Crystal record: CaRhAl4Si2 (P4/mmm)

CaRhAl4Si2 was derived from SrRhAl4Si2 (P4/mmm; itself a constructed crystal) by replacing Sr by Ca.

How was it computed?
r2SCAN: meta-GGA DFT (our DFT code), gave the structure
HSE06: hybrid DFT (our DFT code), relaxed for itself
PBEsol: plane-wave DFT (our DFT code), relaxed for itself

Computing times, on virtual CPUs of a shared AMD EPYC server
Method | k-points | One run
r2SCAN (our DFT code) | 9×9×4 | 36 s on 1 CPU
PBEsol (our DFT code) | 9×9×4 | 20 s on 1 CPU
MS2 (VASP) | 9×9×4 | not given
HSE12s (our DFT code) | 7×7×3 | 35 s on 2 CPUs
HSE06 (our DFT code) | 7×7×3 | 35 s on 2 CPUs
PBEsol+DMFT (w2dynamics) | 8×8×4 | not given
One run is the wall time to compute the 8-atom cell from scratch, at fixed geometry with those k-points, plus any analysis of its bands, orbitals and charges, which differs between methods. DMFT's k-points and times are for primitive cells, which can have fewer atoms, and one run covers its bands and all the iterations of its loop.

The resistivity is only the part that phonons cause in a perfect, ordered crystal, by the Boltzmann equation with harmonic phonons and no thermal expansion. In tests, half of 74 compounds measured 1.1 to 2 times r2SCAN's value, or 1.2 to 2.1 times PBEsol's, in part from their defects. A quarter measured more, carbides often several times as much, and a few about a third less than was computed. The mean over directions is the inverse of the mean conductivity, and is near a polycrystal's value. HSE06 tends to make a metal's bands too wide and its moments too large, so a GGA is often nearer to measurement. The density of states is a broadened average over interpolated bands, and can be 20% or more from the value at the Fermi level itself.

Where are the atoms?
The crystal is tetragonal (P4/mmm). Its primitive cell in POSCAR format:
CaRhAl4Si2
1.0
4.1203 0 0
0 4.1203 0
0 0 8.3811
Al Si Ca Rh
4 2 1 1
Direct
0 0.5 0.3319
0 0.5 0.6681
0.5 0 0.3319
0.5 0 0.6681
0.5 0.5 0.1409
0.5 0.5 0.8591
0 0 0
0 0 0.5

What does the calculation predict?
Property | r2SCAN | HSE06 | PBEsol
Formation energy (eV/atom) | −0.571 | −0.605 | −0.536
Volume per atom (Å³) | 17.79 | 17.73 | 17.61
Resistivity from phonons at 300 K (mean over directions), in μΩ cm | 26.5 | n/a | 26.1
Bulk modulus (GPa) | n/a | n/a | 97
Density of states at E_F (states/eV per atom) | 0.17 | 0.15 | 0.19

It has no band gap in r2SCAN. It has none in HSE12s or HSE06 either. Dynamical mean-field theory (PBEsol+DMFT in w2dynamics; U = 4.5 eV and J = 0.67 eV on Rh d) describes the paramagnet at 600 K. Such results depend on U and J. The paramagnet is a Fermi liquid. It has a mass enhancement of 1.0 and no large unscreened d moment.

What is known of its stability?
At 0 K, r2SCAN finds no imaginary vibration in a supercell of 144 atoms.